Relaxed structures: I222 Ag2BaSnSe4(010) on F-43m InP(111)A

2 cells of Ag2BaSnSe4(010) on 8 of InP(111)A, with [001] along [10-1]; the film is strained by +1.0% and −0.3% in the plane and −0.4% along its normal. The learned potential PET-MAD placed the film on the substrate, for up to three pairs of terminations. DFT then relaxed up to 6 Å on each side of the interface, with the rest of the substrate held and the rest of the film rigid, and the same atoms of each slab alone.

The interface (24 Ag, 12 Ba, 56 In, 56 P, 48 Se and 12 Sn atoms), relaxed in r2SCAN+rVV10:
208
Lattice="8.3241 0 0 0 14.4177 0 0 0 60.48" pbc="T T F"
P 4.209 2.432 7.475
P 8.28 2.431 7.471
P 6.242 5.951 7.471
P 0.047 9.64 7.475
P 4.118 9.639 7.471
P 2.08 13.16 7.471
In 6.245 3.604 8.547
In 2.083 10.813 8.547
In 0.385 0.223 8.572
In 3.786 0.215 8.565
In 2.081 3.165 8.571
In 4.547 7.432 8.572
In 7.949 7.424 8.565
In 6.243 10.374 8.571
P 2.083 3.626 11.082
P 6.245 3.603 11.109
P 0.02 7.197 11.081
P 4.144 7.197 11.082
P 2.083 10.812 11.109
P 6.245 10.835 11.082
P 4.182 14.406 11.081
P 8.306 14.406 11.082
In 2.082 1.201 11.947
In 6.243 1.217 11.932
In 4.178 4.798 11.932
In 8.311 4.798 11.932
In 2.081 8.426 11.932
In 6.244 8.41 11.947
In 0.016 12.007 11.932
In 4.149 12.007 11.932
P 2.081 1.202 14.488
P 6.243 1.202 14.488
P 0 4.806 14.488
P 4.162 4.806 14.488
P 2.081 8.41 14.488
P 6.243 8.41 14.488
P 0 12.015 14.488
P 4.162 12.015 14.488
In 0 2.403 15.337
In 4.162 2.403 15.337
In 2.081 6.007 15.337
In 6.243 6.007 15.337
In 0 9.612 15.337
In 4.162 9.612 15.337
In 2.081 13.216 15.337
In 6.243 13.216 15.337
P 0 2.403 17.886
P 4.162 2.403 17.886
P 2.081 6.007 17.886
P 6.243 6.007 17.886
P 0 9.612 17.886
P 4.162 9.612 17.886
P 2.081 13.216 17.886
P 6.243 13.216 17.886
In 0 0 18.736
In 4.162 0 18.736
In 2.081 3.604 18.736
In 6.243 3.604 18.736
In 0 7.209 18.736
In 4.162 7.209 18.736
In 2.081 10.813 18.736
In 6.243 10.813 18.736
P 0 0 21.284
P 4.162 0 21.284
P 2.081 3.604 21.284
P 6.243 3.604 21.284
P 0 7.209 21.284
P 4.162 7.209 21.284
P 2.081 10.813 21.284
P 6.243 10.813 21.284
In 2.081 1.202 22.134
In 6.243 1.202 22.134
In 0 4.806 22.134
In 4.162 4.806 22.134
In 2.081 8.41 22.134
In 6.243 8.41 22.134
In 0 12.015 22.134
In 4.162 12.015 22.134
P 2.081 1.202 24.683
P 6.243 1.202 24.683
P 0 4.806 24.683
P 4.162 4.806 24.683
P 2.081 8.41 24.683
P 6.243 8.41 24.683
P 0 12.015 24.683
P 4.162 12.015 24.683
In 6.249 13.223 25.436
In 8.323 2.403 25.538
In 6.247 5.995 25.489
In 0.011 9.607 25.537
In 4.158 9.596 25.537
In 4.165 2.409 25.571
In 2.07 6.005 25.593
In 2.076 13.235 25.555
P 6.181 5.853 27.968
P 6.245 13.201 27.968
P 8.231 2.403 28.07
P 4.2 2.469 28.13
P 4.112 9.463 28.133
P 0.07 9.586 28.142
P 2.067 13.269 28.147
P 1.958 6.033 28.174
In 6.213 10.757 28.47
In 4.21 0.051 28.842
In 2.008 3.568 28.849
In 8.256 0.034 28.936
In 4.173 6.984 29.027
In 8.08 7.155 28.963
In 2.143 10.875 28.959
In 6.26 3.583 29.312
Se 5.12 14.134 31.328
P 7.406 0.094 31.411
P 4.746 6.565 31.432
Se 6.946 7.522 31.401
Se 2.002 3.772 31.489
Se 2.634 11.142 31.494
Ag 6.378 4.613 31.744
Sn 0.08 2.313 32.514
Sn 0.714 9.265 32.457
Ag 2.206 13.274 32.8
Ag 2.89 5.906 32.945
Ag 7.671 12.786 33.018
Ba 4.461 2.274 33.16
Ba 4.793 9.36 33.174
Se 1.634 0.903 34.146
Se 7.197 3.827 34.166
Se 2.02 7.959 34.317
Se 7.679 10.658 34.285
Se 6.169 0.09 35.117
Se 3.212 11.614 35.115
Se 3.142 4.355 35.234
Se 6.204 7.258 35.171
Ag 6.188 2.243 36.529
Ba 0.518 5.873 36.544
Ag 3.095 9.418 36.513
Ag 3.125 2.196 36.605
Sn 4.697 5.841 36.609
Ag 6.197 9.397 36.604
Ba 0.522 13.012 36.557
Sn 4.7 13.038 36.574
Se 3.228 0.101 38.037
Se 6.138 4.325 38.039
Se 3.228 7.31 38.037
Se 6.138 11.534 38.039
Se 7.388 0.745 38.829
Se 1.976 3.682 38.83
Se 7.388 7.954 38.829
Se 1.976 10.89 38.83
Sn 0.521 2.212 40.307
Ba 4.682 2.213 40.303
Ag 2.02 5.809 40.289
Ag 7.344 5.831 40.294
Sn 0.521 9.421 40.307
Ba 4.682 9.422 40.303
Ag 2.02 13.018 40.289
Ag 7.344 13.04 40.294
Se 1.976 0.721 41.765
Se 7.39 3.706 41.763
Se 1.976 7.929 41.765
Se 7.39 10.915 41.763
Se 6.138 0.077 42.556
Se 3.226 4.35 42.555
Se 6.138 7.286 42.556
Se 3.226 11.559 42.555
Ag 3.183 2.226 44.02
Ag 6.182 2.205 44.015
Ba 0.52 5.818 44.029
Sn 4.684 5.816 44.033
Ag 3.183 9.435 44.02
Ag 6.182 9.414 44.015
Ba 0.52 13.027 44.029
Sn 4.684 13.025 44.033
Se 3.228 0.101 45.489
Se 6.138 4.325 45.492
Se 3.228 7.31 45.489
Se 6.138 11.534 45.492
Se 7.388 0.745 46.281
Se 1.976 3.682 46.282
Se 7.388 7.954 46.281
Se 1.976 10.89 46.282
Ag 2.02 5.809 47.741
Ag 7.344 5.831 47.746
Ag 2.02 13.018 47.741
Ag 7.344 13.04 47.746
Sn 0.521 2.212 47.759
Ba 4.682 2.213 47.755
Sn 0.521 9.421 47.759
Ba 4.682 9.422 47.755
Se 1.977 0.711 49.197
Se 7.382 3.713 49.195
Se 1.977 7.919 49.197
Se 7.382 10.922 49.195
Se 6.11 0.169 50.162
Se 3.249 4.255 50.16
Se 6.11 7.378 50.162
Se 3.249 11.463 50.16
Ba 0.513 5.809 51.369
Ba 0.513 13.018 51.369
Ag 3.228 2.044 51.466
Ag 6.132 2.38 51.464
Ag 3.228 9.253 51.466
Ag 6.132 9.589 51.464
Sn 4.675 5.823 51.647
Sn 4.675 13.031 51.647
Se 3.069 0.02 53.004
Se 6.275 4.407 52.998
Se 3.069 7.229 53.004
Se 6.275 11.616 52.998

The strained slab of I222 Ag2BaSnSe4(010) alone (24 Ag, 12 Ba, 48 Se and 12 Sn atoms), relaxed in r2SCAN+rVV10:
96
Lattice="8.3241 0 0 0 14.4177 0 0 0 35.84" pbc="T T F"
Se 7.225 0.797 7.074
Se 2.121 3.615 7.074
Se 7.225 8.006 7.074
Se 2.121 10.824 7.074
Sn 0.511 2.205 8.422
Sn 0.511 9.414 8.422
Ag 1.957 5.639 8.611
Ag 7.377 5.984 8.617
Ag 1.957 12.847 8.611
Ag 7.377 13.193 8.617
Ba 4.672 2.206 8.716
Ba 4.672 9.415 8.716
Se 1.937 0.646 9.911
Se 7.407 3.766 9.911
Se 1.937 7.854 9.911
Se 7.407 10.975 9.911
Se 6.128 0.097 10.894
Se 3.219 4.321 10.891
Se 6.128 7.306 10.894
Se 3.219 11.53 10.891
Ag 3.157 2.179 12.303
Ag 6.183 2.239 12.302
Ba 0.509 5.811 12.303
Ag 3.157 9.388 12.303
Ag 6.183 9.448 12.302
Ba 0.509 13.02 12.303
Sn 4.674 5.81 12.352
Sn 4.674 13.019 12.352
Se 3.218 0.095 13.8
Se 6.128 4.319 13.802
Se 3.218 7.304 13.8
Se 6.128 11.528 13.802
Se 7.378 0.739 14.592
Se 1.966 3.675 14.593
Se 7.378 7.948 14.592
Se 1.966 10.884 14.593
Sn 0.512 2.206 16.069
Ba 4.672 2.207 16.066
Ag 2.01 5.803 16.052
Ag 7.335 5.824 16.057
Sn 0.512 9.415 16.069
Ba 4.672 9.416 16.066
Ag 2.01 13.012 16.052
Ag 7.335 13.033 16.057
Se 1.966 0.714 17.528
Se 7.38 3.699 17.526
Se 1.966 7.923 17.528
Se 7.38 10.908 17.526
Se 6.128 0.071 18.319
Se 3.216 4.343 18.318
Se 6.128 7.28 18.319
Se 3.216 11.552 18.318
Ag 3.173 2.22 19.783
Ag 6.172 2.198 19.778
Ba 0.51 5.811 19.792
Sn 4.674 5.81 19.796
Ag 3.173 9.429 19.783
Ag 6.172 9.407 19.778
Ba 0.51 13.02 19.792
Sn 4.674 13.019 19.796
Se 3.218 0.095 21.252
Se 6.128 4.319 21.254
Se 3.218 7.304 21.252
Se 6.128 11.528 21.254
Se 7.378 0.739 22.044
Se 1.966 3.675 22.045
Se 7.378 7.948 22.044
Se 1.966 10.884 22.045
Sn 0.512 2.206 23.522
Ba 4.672 2.207 23.518
Ag 2.01 5.803 23.504
Ag 7.335 5.824 23.509
Sn 0.512 9.415 23.522
Ba 4.672 9.416 23.518
Ag 2.01 13.012 23.504
Ag 7.335 13.033 23.509
Se 1.967 0.704 24.96
Se 7.372 3.707 24.958
Se 1.967 7.913 24.96
Se 7.372 10.916 24.958
Se 6.1 0.163 25.925
Se 3.239 4.248 25.923
Se 6.1 7.371 25.925
Se 3.239 11.457 25.923
Ba 0.504 5.803 27.132
Ba 0.504 13.012 27.132
Ag 3.218 2.038 27.229
Ag 6.122 2.374 27.227
Ag 3.218 9.246 27.229
Ag 6.122 9.583 27.227
Sn 4.665 5.816 27.41
Sn 4.665 13.025 27.41
Se 3.059 0.014 28.766
Se 6.265 4.401 28.761
Se 3.059 7.223 28.766
Se 6.265 11.609 28.761

The interface (24 Ag, 12 Ba, 56 In, 56 P, 48 Se and 12 Sn atoms), relaxed in r2SCAN+rVV10:
208
Lattice="8.3241 0 0 0 14.4177 0 0 0 60.48" pbc="T T F"
In 2.091 1.187 7.033
In 6.253 8.396 7.033
P 2.079 6.005 8.112
P 6.241 13.214 8.112
P 0.12 2.329 8.32
P 4.055 2.339 8.328
P 6.247 6.134 8.332
P 4.282 9.538 8.32
P 8.217 9.548 8.328
P 2.084 13.343 8.332
In 6.249 3.601 8.845
In 2.087 10.81 8.845
In 2.083 3.769 9.255
In 0.148 7.127 9.26
In 4.015 7.119 9.256
In 6.245 10.978 9.255
In 4.31 14.336 9.26
In 8.177 14.328 9.256
P 6.243 3.603 11.54
P 2.081 10.812 11.54
P 2.084 3.61 11.785
P 0.004 7.207 11.785
P 4.159 7.205 11.783
P 6.246 10.818 11.785
P 4.166 14.416 11.785
P 8.321 14.414 11.783
In 2.081 1.202 12.553
In 6.243 1.202 12.553
In 0 4.806 12.553
In 4.162 4.806 12.553
In 2.081 8.41 12.553
In 6.243 8.41 12.553
In 0 12.015 12.553
In 4.162 12.015 12.553
P 2.081 1.202 15.102
P 6.243 1.202 15.102
P 0 4.806 15.102
P 4.162 4.806 15.102
P 2.081 8.41 15.102
P 6.243 8.41 15.102
P 0 12.015 15.102
P 4.162 12.015 15.102
In 0 2.403 15.951
In 4.162 2.403 15.951
In 2.081 6.007 15.951
In 6.243 6.007 15.951
In 0 9.612 15.951
In 4.162 9.612 15.951
In 2.081 13.216 15.951
In 6.243 13.216 15.951
P 0 2.403 18.5
P 4.162 2.403 18.5
P 2.081 6.007 18.5
P 6.243 6.007 18.5
P 0 9.612 18.5
P 4.162 9.612 18.5
P 2.081 13.216 18.5
P 6.243 13.216 18.5
In 0 0 19.35
In 4.162 0 19.35
In 2.081 3.604 19.35
In 6.243 3.604 19.35
In 0 7.209 19.35
In 4.162 7.209 19.35
In 2.081 10.813 19.35
In 6.243 10.813 19.35
P 0 0 21.898
P 4.162 0 21.898
P 2.081 3.604 21.898
P 6.243 3.604 21.898
P 0 7.209 21.898
P 4.162 7.209 21.898
P 2.081 10.813 21.898
P 6.243 10.813 21.898
In 2.081 1.202 22.748
In 6.243 1.202 22.748
In 0 4.806 22.748
In 4.162 4.806 22.748
In 2.081 8.41 22.748
In 6.243 8.41 22.748
In 0 12.015 22.748
In 4.162 12.015 22.748
P 2.082 1.201 25.292
P 6.253 1.213 25.286
P 0.004 4.838 25.312
P 4.142 4.82 25.301
P 2.102 8.407 25.299
P 6.235 8.405 25.289
P 0.006 12.033 25.291
P 4.16 12.021 25.326
In 4.164 2.409 26.118
In 0.005 9.613 26.078
In 0.011 2.417 26.16
In 6.215 6.014 26.198
In 4.172 9.595 26.21
In 2.063 13.235 26.219
In 6.264 13.24 26.178
In 2.092 6.029 26.258
P 8.307 9.61 28.643
P 0 2.103 28.705
P 4.169 2.388 28.733
P 5.945 6.124 28.783
P 2.315 6.159 28.831
P 4.169 9.338 28.805
P 1.804 13.371 28.802
P 6.5 13.365 28.787
In 6.413 3.679 28.85
In 6.103 10.904 28.864
In 4.148 14.223 28.87
In 1.916 3.684 29.03
In 8.291 7.037 29.005
In 2.188 10.892 29
Se 7.405 0.48 31.643
Se 7.417 7.675 31.733
Se 2.238 3.413 31.868
Se 2.247 10.661 31.859
Sn 0.564 1.914 33.1
Sn 0.613 9.173 33.128
Ba 4.791 9.081 33.231
Ag 7.432 12.917 33.212
Ba 4.833 1.9 33.298
Ag 2.046 5.497 33.279
Ag 7.485 5.67 33.278
Ag 2.007 12.747 33.259
Se 7.439 10.725 34.523
Se 2.068 0.46 34.612
Se 7.482 3.498 34.586
Se 2.073 7.656 34.605
Se 3.364 4.07 35.518
Se 6.247 7.059 35.529
Se 3.367 11.266 35.506
Se 6.252 14.251 35.538
Ag 6.287 9.195 36.941
Ag 3.307 1.947 36.96
Ag 6.29 1.971 36.955
Ba 0.639 5.55 36.973
Sn 4.801 5.556 36.989
Ag 3.315 9.159 36.964
Ba 0.641 12.76 36.957
Sn 4.793 12.757 36.988
Se 6.258 4.067 38.436
Se 3.348 7.052 38.433
Se 6.258 11.275 38.436
Se 3.348 14.26 38.433
Se 7.508 0.487 39.225
Se 2.096 3.423 39.226
Se 7.508 7.696 39.225
Se 2.096 10.632 39.226
Sn 0.642 1.953 40.703
Ba 4.802 1.955 40.7
Ag 2.14 5.551 40.685
Ag 7.465 5.572 40.69
Sn 0.642 9.162 40.703
Ba 4.802 9.164 40.7
Ag 2.14 12.759 40.685
Ag 7.465 12.781 40.69
Se 2.096 0.462 42.162
Se 7.51 3.447 42.16
Se 2.096 7.671 42.162
Se 7.51 10.656 42.16
Se 3.346 4.091 42.951
Se 6.258 7.027 42.952
Se 3.346 11.3 42.951
Se 6.258 14.236 42.952
Ag 6.302 1.946 44.411
Ag 3.303 1.968 44.416
Ba 0.64 5.559 44.426
Sn 4.804 5.558 44.429
Ag 3.303 9.177 44.416
Ag 6.302 9.155 44.411
Ba 0.64 12.768 44.426
Sn 4.804 12.767 44.429
Se 6.258 4.067 45.888
Se 3.348 7.052 45.886
Se 6.258 11.275 45.888
Se 3.348 14.26 45.886
Se 7.508 0.487 46.677
Se 2.096 3.423 46.678
Se 7.508 7.696 46.677
Se 2.096 10.632 46.678
Ag 2.14 5.551 48.137
Ag 7.465 5.572 48.142
Ag 2.14 12.759 48.137
Ag 7.465 12.781 48.142
Sn 0.642 1.953 48.155
Ba 4.802 1.955 48.152
Sn 0.642 9.162 48.155
Ba 4.802 9.164 48.152
Se 2.097 0.452 49.594
Se 7.502 3.455 49.591
Se 2.097 7.661 49.594
Se 7.502 10.664 49.591
Se 3.369 3.996 50.556
Se 6.23 7.119 50.558
Se 3.369 11.205 50.556
Se 6.23 14.328 50.558
Ba 0.633 5.551 51.765
Ba 0.633 12.76 51.765
Ag 3.348 1.785 51.863
Ag 6.252 2.122 51.86
Ag 3.348 8.994 51.863
Ag 6.252 9.331 51.86
Sn 4.795 5.564 52.043
Sn 4.795 12.773 52.043
Se 6.395 4.148 53.394
Se 3.189 6.97 53.4
Se 6.395 11.357 53.394
Se 3.189 14.179 53.4
